Relaxed structures: In0.6875Ga0.3125As0.625P0.375/CdS on InP(110)

Each layer is strained to the substrate's lattice, and an alloy is one quasirandom cell.

Bulk In0.6875Ga0.3125As0.625P0.375, strained in its (110) plane (10 As, 5 Ga, 11 In and 6 P atoms), relaxed in r2SCAN+rVV10:
32
Lattice="8.3226 0 0 0 11.77 0 0 0 8.2965" pbc="T T T"
P 2.079 4.504 0.943
P 6.253 10.229 0.939
In 4.217 0.019 1.039
In 8.27 0.008 1.044
P 6.241 4.558 1.048
Ga 4.167 5.809 1.003
Ga 8.315 5.806 1.011
As 2.076 10.303 1.05
In 2.065 2.975 3.041
As 4.165 7.214 2.999
In 6.261 8.77 3.048
P 4.19 1.53 3.095
P 8.297 1.5 3.088
In 6.261 3.018 3.086
As 8.316 7.134 3.104
In 2.059 8.717 3.093
In 4.169 0.063 5.179
In 8.318 0.053 5.182
P 6.342 4.475 5.168
In 4.206 5.846 5.215
Ga 8.27 5.838 5.216
As 2.084 10.271 5.172
As 1.983 4.423 5.274
As 6.241 10.204 5.285
As 0.088 1.607 7.291
As 4.076 1.641 7.274
Ga 2.063 3.063 7.327
In 6.262 3.088 7.279
As 8.214 7.251 7.275
In 2.06 8.743 7.278
Ga 6.256 8.788 7.33
As 4.265 7.331 7.368

A superlattice of the two layers (20 As, 32 Cd, 10 Ga, 22 In, 12 P and 32 S atoms), relaxed in r2SCAN:
128
Lattice="8.3226 0 0 0 11.77 0 0 0 33.1046" pbc="T T T"
As 2.078 10.381 0.921
In 8.286 0.087 1.048
P 2.082 4.619 1.019
P 6.243 4.623 0.986
Ga 4.166 5.861 1.018
P 6.248 10.384 1.027
In 4.201 0.087 1.092
Ga 8.319 5.857 1.072
As 4.173 7.367 2.944
P 8.309 1.647 3.042
In 2.055 8.871 3.024
P 4.182 1.683 3.071
In 2.066 3.128 3.095
In 6.264 3.164 3.066
As 8.31 7.279 3.096
In 6.265 8.925 3.1
In 0.001 0.192 5.142
As 2.084 10.398 5.135
In 4.162 0.201 5.152
P 6.338 4.61 5.158
In 4.207 5.999 5.169
Ga 8.263 5.978 5.205
As 1.985 4.579 5.302
As 6.24 10.36 5.315
As 0.093 1.741 7.26
As 4.068 1.775 7.251
Ga 2.062 3.207 7.337
In 6.259 3.213 7.268
As 8.21 7.401 7.254
As 4.266 7.477 7.335
In 2.059 8.888 7.26
Ga 6.254 8.94 7.346
P 2.077 4.648 9.238
P 6.251 10.371 9.247
In 8.272 0.149 9.32
In 4.21 0.157 9.316
P 6.239 4.698 9.328
Ga 8.311 5.947 9.27
Ga 4.166 5.951 9.265
As 2.073 10.431 9.35
In 2.066 3.124 11.337
As 4.164 7.333 11.277
In 6.258 8.893 11.342
P 4.189 1.686 11.357
P 8.294 1.658 11.355
In 6.257 3.177 11.382
As 8.315 7.257 11.362
In 2.06 8.843 11.403
In 4.168 0.223 13.435
In 8.314 0.213 13.444
P 6.338 4.596 13.505
In 4.2 5.982 13.507
Ga 8.267 5.971 13.471
As 2.083 10.44 13.461
As 6.238 10.377 13.535
As 1.981 4.547 13.587
Ga 2.054 3.053 15.545
In 6.266 3.07 15.532
As 8.213 7.417 15.461
In 2.061 8.871 15.53
Ga 6.252 8.89 15.5
As 0.093 1.618 15.635
As 4.068 1.673 15.6
As 4.264 7.497 15.62
S 2.074 4.307 17.545
Cd 8.32 5.857 17.549
S 6.253 10.154 17.5
Cd 4.161 5.835 17.619
Cd 0.001 11.701 17.606
Cd 4.166 11.712 17.55
S 6.246 4.354 17.717
S 2.08 10.203 17.69
Cd 2.085 2.78 19.631
Cd 6.242 8.677 19.625
S 4.165 1.315 19.71
S 8.321 1.328 19.738
Cd 6.24 2.774 19.724
S 0.006 7.225 19.703
Cd 2.083 8.677 19.737
S 4.159 7.228 19.751
S 2.082 4.265 21.709
S 6.243 10.148 21.713
S 6.245 4.279 21.77
Cd 0.004 5.736 21.766
Cd 4.161 5.728 21.798
S 2.081 10.169 21.784
Cd 4.167 11.62 21.784
Cd 8.318 11.618 21.797
S 0.001 1.342 23.845
S 4.163 1.341 23.838
Cd 2.081 2.807 23.797
Cd 6.244 2.802 23.832
S 0 7.208 23.839
Cd 2.08 8.668 23.829
Cd 6.244 8.679 23.796
S 4.164 7.214 23.853
S 2.08 4.273 25.879
S 6.244 4.278 25.897
Cd 0.001 5.742 25.923
Cd 4.162 5.736 25.922
S 2.082 10.169 25.876
S 6.243 10.156 25.873
Cd 4.165 11.625 25.901
Cd 8.321 11.622 25.901
Cd 2.08 2.782 27.942
Cd 6.245 2.772 27.941
Cd 2.08 8.69 27.928
S 0.002 1.313 27.975
S 4.161 1.315 27.98
S 0 7.23 27.99
S 4.163 7.236 27.974
Cd 6.245 8.698 27.954
S 2.078 4.293 29.984
S 6.247 4.298 29.963
Cd 4.164 5.728 30.016
S 2.082 10.143 30.004
Cd 8.322 5.743 30.055
S 6.242 10.133 30.055
Cd 4.165 11.614 30.061
Cd 8.321 11.61 30.051
S 8.314 1.47 32.032
S 4.171 1.458 32.057
Cd 2.088 8.665 32.087
Cd 2.084 2.986 32.183
Cd 6.24 2.998 32.154
S 4.18 7.157 32.156
S 8.309 7.168 32.211
Cd 6.238 8.74 32.21
